Relaxed surfaces of HfCoP (Pnma)

Miller indices refer to the conventional cell with roughly a = 6.2 Å, b = 3.6 Å, c = 7.0 Å. A slab's termination, or an adsorbate's site, needn't be the most stable one. Unless it was free, the lattice is the bulk crystal's, which may come from another functional.

A (210) slab (20 Co, 20 Hf and 20 P atoms), relaxed in PBEsol:
60
Lattice="7.0219 0 0 0 9.5581 0 0 0 25.8399" pbc="T T F"
P 2.646 2.405 7.497
P 0.865 7.184 7.497
Hf 1.362 4.654 7.783
Hf 2.149 9.433 7.783
Co 0.495 1.952 8.272
Co 3.016 6.731 8.272
Co 3.921 4.103 8.416
Co 6.612 8.882 8.416
Hf 4.866 1.461 8.678
P 6.185 3.69 8.688
Hf 5.667 6.24 8.678
P 4.348 8.469 8.688
P 0.796 0.439 9.891
P 2.715 5.218 9.891
Hf 2.234 2.635 10.121
Hf 1.277 7.414 10.121
Co 0.426 4.649 10.444
Co 3.085 9.428 10.444
Co 6.571 2.146 10.672
Co 3.962 6.925 10.672
Hf 4.824 4.152 11.024
Hf 5.708 8.931 11.024
P 4.335 1.591 11.248
P 6.198 6.37 11.248
P 0.799 3.182 12.23
P 2.712 7.961 12.23
Hf 1.279 0.607 12.424
Hf 2.232 5.386 12.424
Co 3.084 2.632 12.848
Co 0.427 7.411 12.848
Co 3.938 0.131 12.992
Co 6.595 4.91 12.992
Hf 5.743 2.157 13.416
Hf 4.79 6.936 13.416
P 4.31 4.361 13.61
P 6.223 9.14 13.61
P 2.687 1.172 14.592
P 0.824 5.951 14.592
Hf 1.314 3.391 14.815
Hf 2.197 8.17 14.815
Co 0.451 0.617 15.168
Co 3.06 5.396 15.168
Co 3.937 2.894 15.396
Co 6.596 7.673 15.396
Hf 4.788 0.129 15.719
Hf 5.745 4.908 15.719
P 6.226 2.324 15.949
P 4.307 7.103 15.949
Hf 2.156 1.302 17.162
P 2.674 3.853 17.152
Hf 1.355 6.081 17.162
P 0.837 8.632 17.152
Co 0.41 3.44 17.424
Co 3.101 8.219 17.424
Co 6.527 0.811 17.568
Co 4.006 5.59 17.568
Hf 4.873 2.889 18.057
Hf 5.66 7.668 18.057
P 4.376 0.359 18.343
P 6.157 5.138 18.343

A (112) slab (20 Co, 20 Hf and 20 P atoms), relaxed in PBEsol:
60
Lattice="7.1927 0 0 -3.5204 9.4154 0 0 0 25.5971" pbc="T T F"
P 2.043 2.083 7.553
P -0.767 4.571 7.579
Co 0.584 6.338 7.775
Hf 4.006 3.692 7.87
Hf 2.45 8.419 7.964
Co 1.541 0.027 8.211
Co 4.039 1.066 8.282
Hf -0.498 2.029 8.348
P 2.661 5.874 8.517
Hf -2.064 6.651 8.474
P -0.07 8.339 8.496
Co 1.289 4.038 8.651
Co -1.128 4.255 9.843
P 0.149 0.008 9.894
P 4.691 2.489 10.005
Hf 2.185 1.701 10.173
Hf 0.642 6.333 10.228
Co 3.364 7.283 10.43
Co -1.379 8.373 10.469
Hf 1.312 9.336 10.661
Hf 3.303 4.578 10.762
P 0.829 3.799 10.911
P -1.853 6.24 11.038
Co -0.551 1.982 11.062
Co 4.232 2.173 12.166
P 1.996 7.357 12.239
P 2.841 0.39 12.322
Hf -3.164 9.012 12.489
Hf -1.19 4.23 12.571
Co 1.551 5.2 12.777
Co 3.957 6.305 12.82
Hf -0.494 7.275 13.026
Hf 1.48 2.492 13.108
P 6.188 1.699 13.275
P 3.513 4.148 13.358
Co 1.277 9.332 13.431
Co 2.388 0.107 14.535
P 0.169 5.265 14.559
P -2.513 7.705 14.686
Hf 2.206 6.927 14.835
Hf 4.197 2.168 14.936
Co -0.306 3.132 15.128
Co 2.144 4.222 15.167
Hf 6.844 0.388 15.424
Hf 4.866 5.172 15.369
P 0.818 9.016 15.593
P 1.687 2.081 15.703
Co -0.556 7.249 15.754
Co 4.219 7.467 16.946
P 5.579 3.165 17.101
Hf 0.38 4.853 17.123
P 2.847 5.63 17.08
Hf 2.334 0.06 17.249
Co 4.99 1.024 17.315
Co 0.295 2.063 17.387
Hf 3.059 3.086 17.633
Hf 1.502 7.813 17.727
Co 4.924 5.167 17.822
P 6.986 0.007 18.044
P -0.917 6.934 18.018

A (101) slab (12 Co, 12 Hf and 12 P atoms), relaxed in PBEsol:
36
Lattice="3.6342 0 0 0 9.3721 0 0 0 27.4837" pbc="T T F"
P 0.909 6.896 7.485
Hf 2.726 8.867 7.671
Hf 0.909 4.27 7.765
P 0.909 1.265 8.3
Co 2.726 2.435 8.315
Co 2.726 6.383 8.74
Co 0.909 8.164 9.455
P 2.726 4.205 9.618
Co 0.909 2.911 10.087
Hf 2.726 0.885 10.435
Hf 0.909 5.727 10.68
P 2.726 7.634 10.683
P 0.909 1.731 12.141
Hf 2.726 3.643 12.181
Hf 0.909 8.503 12.344
Co 2.726 6.496 12.812
P 0.909 5.202 13.239
Co 2.726 1.155 13.363
Co 0.909 2.956 14.121
P 2.726 8.281 14.245
Co 0.909 6.987 14.672
Hf 2.726 4.98 15.14
Hf 0.909 0.468 15.303
P 2.726 2.38 15.343
P 0.909 5.849 16.8
Hf 2.726 7.756 16.804
Hf 0.909 3.226 17.049
Co 2.726 1.2 17.396
P 0.909 9.278 17.866
Co 2.726 5.319 18.029
Co 0.909 7.1 18.744
Co 0.909 1.676 19.169
P 2.726 2.846 19.183
Hf 2.726 9.213 19.719
Hf 0.909 4.616 19.813
P 2.726 6.587 19.998

A (013) slab (24 Co, 24 Hf and 24 P atoms), relaxed in PBEsol:
72
Lattice="6.2071 0 0 0 12.9682 0 0 0 25.6361" pbc="T T F"
P 1.366 1.459 7.621
Hf 3.003 5.653 7.642
P 1.738 7.943 7.621
Hf 0.1 12.138 7.642
Co 0.909 3.667 7.999
P 4.829 3.887 8.003
Co 2.195 10.152 7.999
P 4.481 10.371 8.003
Co 5.434 1.716 8.155
Co 3.877 8.201 8.155
Hf 6.104 6.154 8.278
Hf 3.207 12.638 8.278
Hf 2.982 2.618 9.343
Hf 0.121 9.102 9.343
P 1.688 4.918 9.725
P 1.416 11.402 9.725
Co 0.893 0.604 9.767
Co 2.21 7.088 9.767
P 4.798 0.807 10.024
Co 3.961 5.116 10.026
P 4.513 7.291 10.024
Co 5.349 11.6 10.026
Hf 6.066 3.135 10.296
Hf 3.245 9.619 10.296
Hf 0.11 6.053 11.436
Hf 2.993 12.537 11.436
P 1.717 1.856 11.628
P 1.387 8.34 11.628
Co 2.241 4.033 11.684
Co 0.862 10.517 11.684
Co 3.974 2.049 11.936
Co 5.337 8.533 11.936
P 4.504 4.267 12.055
P 4.806 10.751 12.055
Hf 6.087 0.085 12.228
Hf 3.224 6.569 12.228
Hf 0.12 2.971 13.408
Hf 2.983 9.455 13.408
P 1.401 5.272 13.581
P 1.703 11.756 13.581
Co 2.234 1.006 13.7
Co 0.87 7.49 13.7
P 4.49 1.199 14.009
Co 5.345 5.507 13.952
P 4.82 7.683 14.009
Co 3.966 11.991 13.952
Hf 3.214 3.487 14.2
Hf 6.097 9.971 14.2
Hf 2.962 6.405 15.34
Hf 0.141 12.889 15.34
P 1.409 2.248 15.612
Co 0.858 4.423 15.61
P 1.695 8.732 15.612
Co 2.246 10.907 15.61
Co 5.314 2.451 15.869
P 4.791 4.621 15.911
Co 3.997 8.935 15.869
P 4.519 11.105 15.911
Hf 3.225 0.437 16.293
Hf 6.086 6.922 16.293
Hf 3 3.385 17.359
Hf 0.103 9.87 17.359
Co 0.773 1.339 17.481
Co 2.33 7.823 17.481
P 1.726 5.652 17.633
Co 4.012 5.872 17.637
P 1.378 12.136 17.633
Co 5.298 12.356 17.637
P 4.842 1.596 18.015
Hf 6.107 3.886 17.995
P 4.469 8.08 18.015
Hf 3.204 10.37 17.995

A (212) slab (24 Co, 24 Hf and 24 P atoms), relaxed in PBEsol:
72
Lattice="9.3721 0 0 4.111 8.6289 0 0 0 26.6449" pbc="T T F"
P 12.409 7.811 7.508
Hf 9.914 1.203 7.852
Hf 3.233 5.378 8.207
P 5.843 5.186 8.326
Co 7.049 0.781 8.351
P 2.499 2.885 8.438
Co 5.164 7.368 8.362
Co 2.964 0.709 8.73
Hf 5.087 2.754 8.756
Co 10.596 6.98 8.847
P 5.137 0.182 9.151
P 8.126 2.413 9.25
Hf 7.733 6.751 9.239
Hf 9.862 4.363 9.506
Co 6.993 4.108 10.093
Hf 12.601 8.392 10.144
Co 1.141 1.844 10.231
P 5.85 8.273 10.267
P 11.745 5.909 10.545
Co 2.95 3.734 10.559
Co 6.46 1.513 10.712
Hf 4.982 5.848 10.731
Hf 3.647 1.183 11.203
P 5.197 3.281 11.309
P 8.294 5.372 11.4
Hf 9.835 7.487 11.464
Hf 8.492 2.784 11.979
Co 7.005 7.12 12.043
Co 10.503 4.879 12.137
P 1.733 2.686 12.252
P 7.635 0.375 12.501
Co 12.313 6.808 12.526
Co 6.501 4.581 12.639
Hf 0.878 0.257 12.651
Hf 3.643 4.228 13.179
P 5.203 6.328 13.286
P 8.28 8.423 13.358
Hf 5.729 1.894 13.466
Co 2.871 1.541 14.006
Hf 8.494 5.866 13.994
P 11.109 5.747 14.144
Co 10.542 7.943 14.119
P 7.639 3.436 14.393
Co 8.241 1.243 14.508
Co 6.478 7.631 14.602
Hf 10.252 3.338 14.666
P 1.078 0.751 15.245
Hf 3.648 7.264 15.181
P 4.175 2.841 15.336
Hf 5.725 4.94 15.442
Hf 4.39 0.274 15.914
Co 2.912 4.609 15.933
P 6.999 0.214 16.1
Co 6.422 2.388 16.085
Co 8.231 4.279 16.414
P 7.633 6.478 16.378
Hf 10.254 6.359 16.501
Co 2.379 2.015 16.552
Hf 8.882 1.76 17.139
P 10.619 3.709 17.395
Hf 5.75 8.001 17.406
P 4.235 5.941 17.494
Co 12.259 7.771 17.798
Hf 4.285 3.369 17.889
Co 6.408 5.413 17.915
P 6.873 3.237 18.207
P 3.529 0.936 18.319
Co 11.696 5.341 18.294
Co 8.319 7.384 18.283
Hf 6.139 0.744 18.438
Hf 8.83 4.92 18.793
P 10.447 6.94 19.137

A (211) slab (20 Co, 20 Hf and 20 P atoms), relaxed in PBEsol:
60
Lattice="7.9066 0 0 -3.3408 8.9552 0 0 0 25.7846" pbc="T T F"
Co 6.462 0.736 7.937
P 1.159 5.149 8.016
P 5.118 5.007 8.181
Hf 4.797 7.622 8.284
Hf 2.435 2.946 8.408
P 4.414 1.289 8.454
Hf -0.791 3.452 8.484
Co -0.808 6.222 8.477
Co 2.471 0.046 8.635
P 0.595 1.223 8.577
Hf 1.52 7.665 8.657
Co 3.148 5.368 9.286
Co 4.744 3.216 9.746
P -0.566 7.496 10.26
Hf 6.371 0.929 10.368
P 3.398 7.281 10.457
Hf 0.711 5.222 10.615
Co -2.51 8.591 10.619
Co 0.808 2.313 10.659
Hf 5.494 5.679 10.719
Hf 3.238 1.065 10.901
P 2.817 3.657 10.855
P -1.122 3.427 11.065
Co 1.477 7.69 11.552
Co 3.081 5.596 11.969
P 1.137 0.876 12.471
P 5.097 0.665 12.69
Hf 4.677 3.241 12.658
Co 7.096 1.992 12.825
Hf -0.957 7.546 12.83
Co -0.86 4.637 12.96
Hf 3.853 8.039 12.954
Hf 1.559 3.388 13.127
P 1.139 5.963 13.095
P 5.099 5.753 13.313
Co 3.155 1.033 13.816
Co 1.418 7.894 14.233
P -0.548 3.202 14.719
P 3.419 2.972 14.93
Hf 2.998 5.563 14.884
Hf 0.742 0.95 15.065
Co 5.428 4.316 15.125
Hf 5.525 1.406 15.17
Co -2.502 6.993 15.166
P -0.503 8.303 15.328
Hf -0.135 5.7 15.417
P 3.461 8.088 15.524
Co 1.492 3.412 16.039
Co 3.088 1.261 16.498
Co 3.766 6.582 17.149
Hf 1.376 7.919 17.128
P 5.641 5.406 17.207
Co 7.045 0.406 17.308
Hf -0.879 3.177 17.3
P 1.822 5.339 17.331
Hf 3.801 3.683 17.376
Hf -1.902 7.962 17.501
P 1.118 1.622 17.604
P 5.078 1.479 17.769
Co -0.225 5.892 17.848

A (102) slab (16 Co, 16 Hf and 16 P atoms), relaxed in PBEsol with the first 19 atoms held:
48
Lattice="3.6342 0 0 0 14.2626 0 0 0 26.8485" pbc="T T F"
Hf 2.726 9.381 11.257
Co 2.726 1.192 11.632
Hf 2.726 12.549 11.96
P 2.726 6.984 12.305
P 0.909 0.105 12.447
P 2.726 3.353 12.422
P 0.909 10.735 12.564
Hf 0.909 5.17 12.909
Co 0.909 2.266 13.237
Hf 0.909 8.339 13.612
Co 2.726 10.597 13.916
Co 0.909 12.525 14.009
Hf 2.726 0.521 14.313
Co 2.726 6.594 14.688
Hf 2.726 3.689 15.016
P 2.726 12.387 15.361
P 0.909 5.507 15.503
P 2.726 8.755 15.478
P 0.909 1.875 15.62
Hf 0.909 11.893 7.587
Co 2.726 13.845 7.948
Co 0.909 1.826 8.083
Hf 2.726 3.851 8.142
Co 2.726 10.126 8.748
Hf 2.726 7.208 8.973
P 0.909 9.046 9.146
P 2.726 1.538 9.252
P 0.909 5.334 9.42
P 2.726 12.184 9.423
Hf 0.909 14.016 9.855
Co 0.909 11.157 10.23
Hf 0.909 2.966 10.54
Co 2.726 5.178 10.827
Co 0.909 7.11 10.918
Hf 0.909 10.581 15.968
Co 0.909 7.686 16.226
Hf 0.909 13.748 16.639
Co 2.726 1.722 16.98
Co 0.909 3.633 17.037
Hf 2.726 5.925 17.42
Co 2.726 11.962 17.685
Hf 2.726 9.115 18.096
P 2.726 3.588 18.418
P 0.909 7.35 18.527
P 0.909 11.012 18.561
P 2.726 14.183 18.664
Hf 0.909 1.762 18.902
Co 0.909 13.148 19.041

A (302) slab (24 Co, 24 Hf and 24 P atoms), relaxed in PBEsol:
72
Lattice="3.6342 0 0 0 24.4516 0 0 0 25.9595" pbc="T T F"
Hf 0.909 1.806 7.625
P 0.909 23.177 7.73
P 0.909 4.401 7.865
Co 2.726 24.415 7.861
Hf 2.726 6.278 8.374
Co 0.909 20.832 8.462
Hf 0.909 17.863 8.776
Co 2.726 3.686 9.031
P 2.726 19.672 9.002
Hf 0.909 10.857 9.299
P 0.909 7.819 9.386
P 2.726 1.416 9.451
P 0.909 13.482 9.487
Hf 2.726 22.396 9.482
Co 2.726 8.974 9.552
Co 0.909 0.047 9.665
Hf 2.726 15.418 9.79
Co 0.909 5.291 10.051
Co 2.726 12.781 10.614
Hf 0.909 2.665 10.799
Co 2.726 18.204 10.954
Hf 0.909 20.279 10.96
P 2.726 10.499 11.115
P 0.909 16.809 11.116
P 2.726 4.507 11.176
Hf 2.726 7.098 11.395
Co 0.909 9.139 11.378
P 0.909 22.893 11.374
Co 0.909 14.467 11.627
Hf 2.726 0.311 11.828
Hf 0.909 11.807 12.416
Co 2.726 22.033 12.379
P 2.726 13.678 12.747
P 2.726 19.665 12.77
Co 0.909 18.31 12.887
Hf 0.909 5.032 12.99
Hf 2.726 16.268 12.969
Co 2.726 2.99 13.072
P 0.909 1.635 13.19
P 0.909 7.622 13.213
Hf 2.726 9.493 13.544
Co 0.909 23.719 13.58
Hf 0.909 20.989 14.131
Co 2.726 6.833 14.332
Co 2.726 12.161 14.581
Hf 0.909 14.202 14.564
P 2.726 22.858 14.585
P 2.726 4.491 14.843
P 0.909 10.801 14.845
P 0.909 16.793 14.783
Hf 2.726 1.021 15
Co 0.909 3.096 15.006
Hf 2.726 18.635 15.161
Co 0.909 8.519 15.345
Co 2.726 16.009 15.908
Hf 0.909 5.882 16.169
Co 2.726 21.253 16.295
Co 0.909 12.326 16.407
P 2.726 7.818 16.473
P 0.909 19.884 16.508
Hf 0.909 23.355 16.478
P 2.726 13.481 16.574
Hf 2.726 10.443 16.66
Co 0.909 17.614 16.929
P 0.909 1.628 16.957
Hf 2.726 3.438 17.183
Co 2.726 0.468 17.497
Hf 0.909 15.022 17.585
P 2.726 16.9 18.094
Co 0.909 21.336 18.099
P 2.726 22.575 18.23
Hf 2.726 19.494 18.334

A (001) slab (8 Co, 8 Hf and 8 P atoms), relaxed in PBEsol:
24
Lattice="3.6342 0 0 0 6.2071 0 0 0 28.1763" pbc="T T F"
Co 2.726 2.163 7.785
P 2.726 4.541 7.894
Hf 0.909 0.189 8.266
Hf 0.909 3.271 9.25
P 2.726 1.377 9.817
Co 2.726 5.354 10.163
Co 0.909 0.862 10.974
P 0.909 4.8 11.39
Hf 2.726 2.976 11.859
Hf 2.726 6.08 12.812
P 0.909 1.696 13.273
Co 0.909 3.966 13.653
Co 2.726 2.242 14.524
P 2.726 4.511 14.904
Hf 0.909 0.127 15.364
Hf 0.909 3.231 16.317
P 2.726 1.407 16.786
Co 2.726 5.345 17.203
Co 0.909 0.853 18.013
P 0.909 4.831 18.359
Hf 2.726 2.936 18.926
Hf 2.726 6.018 19.91
P 0.909 1.666 20.282
Co 0.909 4.044 20.391

A (010) slab (12 Co, 12 Hf and 12 P atoms), relaxed in PBEsol:
36
Lattice="6.2071 0 0 0 7.0219 0 0 0 24.0855" pbc="T T F"
P 4.494 0.916 7.394
P 1.39 2.595 7.394
Co 2.278 0.371 7.616
Co 5.382 3.14 7.616
Hf 2.899 4.725 7.583
Hf 6.003 5.808 7.583
Hf 0.109 1.302 9.291
Hf 3.213 2.209 9.291
Co 0.919 4.009 9.306
P 4.801 4.298 9.327
P 1.697 6.235 9.327
Co 4.023 6.523 9.306
Co 2.237 0.422 11.124
P 4.499 0.804 11.121
P 1.396 2.707 11.121
Co 5.34 3.089 11.124
Hf 2.985 4.79 11.138
Hf 6.089 5.742 11.138
Hf 0.118 1.279 12.948
Hf 3.222 2.232 12.948
Co 0.867 3.932 12.962
P 4.811 4.314 12.964
P 1.708 6.218 12.964
Co 3.971 6.6 12.962
Co 2.184 0.499 14.779
P 4.51 0.787 14.759
P 1.407 2.724 14.759
Co 5.288 3.012 14.779
Hf 2.994 4.813 14.794
Hf 6.098 5.72 14.794
Hf 0.205 1.214 16.503
Hf 3.308 2.297 16.503
Co 0.825 3.882 16.469
Co 3.929 6.65 16.469
P 4.817 4.427 16.692
P 1.713 6.106 16.692

A (201) slab (16 Co, 16 Hf and 16 P atoms), relaxed in PBEsol:
48
Lattice="3.6342 0 0 0 15.3544 0 0 0 25.444" pbc="T T F"
P 0.909 2.093 7.53
Hf 0.909 5.162 7.732
Co 2.726 3.311 7.789
Hf 0.909 12.079 8.022
Co 0.909 15.051 8.021
P 0.909 7.711 8.261
P 2.726 13.845 8.447
Hf 2.726 9.579 8.785
Hf 2.726 1.143 9.197
Co 2.726 6.896 9.328
P 2.726 4.599 9.513
Co 0.909 3.216 9.59
Co 2.726 12.193 10.241
P 0.909 10.8 10.256
Co 0.909 8.43 10.515
Hf 0.909 14.241 10.456
Hf 0.909 5.704 10.98
P 0.909 1.441 11.127
P 2.726 7.504 11.537
Hf 2.726 3.252 11.762
Co 2.726 0.481 12.043
Hf 2.726 10.05 12.041
Co 0.909 12.086 12.176
P 2.726 13.444 12.194
P 0.909 4.419 13.25
Co 2.726 5.778 13.268
Co 0.909 2.028 13.401
Hf 0.909 7.814 13.403
Hf 0.909 14.611 13.682
P 0.909 10.36 13.907
P 2.726 1.068 14.317
Hf 2.726 12.16 14.464
Co 2.726 9.433 14.929
Hf 2.726 3.623 14.988
Co 0.909 5.671 15.203
P 2.726 7.063 15.188
P 0.909 13.264 15.931
Co 2.726 14.648 15.854
Co 0.909 10.968 16.116
Hf 0.909 1.366 16.247
Hf 0.909 8.285 16.659
P 0.909 4.019 16.997
P 2.726 10.153 17.183
Co 2.726 2.813 17.422
Hf 2.726 5.785 17.422
Hf 2.726 12.701 17.712
Co 0.909 14.553 17.655
P 2.726 0.417 17.914

A (203) slab (24 Co, 24 Hf and 24 P atoms), relaxed in PBEsol:
72
Lattice="3.6342 0 0 0 23.3235 0 0 0 25.8834" pbc="T T F"
P 2.726 7.705 7.565
Hf 0.909 21.972 7.66
P 2.726 11.451 7.983
Co 2.726 0.533 8.234
Hf 0.909 9.621 8.163
Co 0.909 6.835 8.447
Hf 2.726 17.143 8.427
Co 0.909 2.524 8.564
Co 2.726 20.092 8.566
P 0.909 15.244 8.651
P 0.909 18.96 8.819
Hf 2.726 4.96 8.871
Hf 0.909 12.756 9.258
P 2.726 22.043 9.529
P 2.726 2.402 9.68
Co 2.726 14.992 10.002
Hf 0.909 0.484 10.169
Hf 2.726 7.932 10.164
Co 2.726 10.832 10.214
Co 0.909 20.931 10.175
Co 0.909 16.865 10.344
P 0.909 6.024 10.493
P 0.909 9.704 10.811
Hf 2.726 19.038 10.935
Hf 0.909 3.549 11.183
P 2.726 12.929 11.208
P 2.726 16.518 11.679
Co 2.726 5.748 11.759
Co 0.909 11.764 11.875
Hf 0.909 14.644 12.013
Co 2.726 1.7 12.06
Hf 2.726 22.097 12.107
Co 0.909 7.68 12.157
P 0.909 20.21 12.427
P 0.909 0.514 12.791
Hf 2.726 9.864 12.753
P 2.726 3.714 13.092
Hf 0.909 17.688 13.131
P 2.726 7.342 13.457
Co 2.726 19.872 13.727
Co 0.909 2.528 13.824
Hf 0.909 5.455 13.776
Hf 2.726 12.908 13.871
Co 2.726 15.787 14.008
Co 0.909 21.803 14.124
P 0.909 11.033 14.205
Hf 2.726 0.679 14.701
P 0.909 14.623 14.675
Hf 0.909 8.514 14.949
P 2.726 17.848 15.072
P 2.726 21.527 15.39
Co 2.726 10.686 15.54
Hf 2.726 3.744 15.715
Co 2.726 6.62 15.709
Co 0.909 16.719 15.669
Hf 0.909 19.62 15.719
Co 0.909 12.56 15.882
P 0.909 1.826 16.203
P 0.909 5.509 16.354
Hf 2.726 14.795 16.626
Hf 0.909 22.591 17.013
P 2.726 8.592 17.064
P 2.726 12.308 17.233
Co 2.726 1.704 17.32
Co 0.909 7.46 17.317
Co 2.726 20.716 17.436
Hf 0.909 10.409 17.457
Co 0.909 3.695 17.649
Hf 2.726 17.931 17.72
P 0.909 16.101 17.9
Hf 2.726 5.579 18.224
P 0.909 19.847 18.318
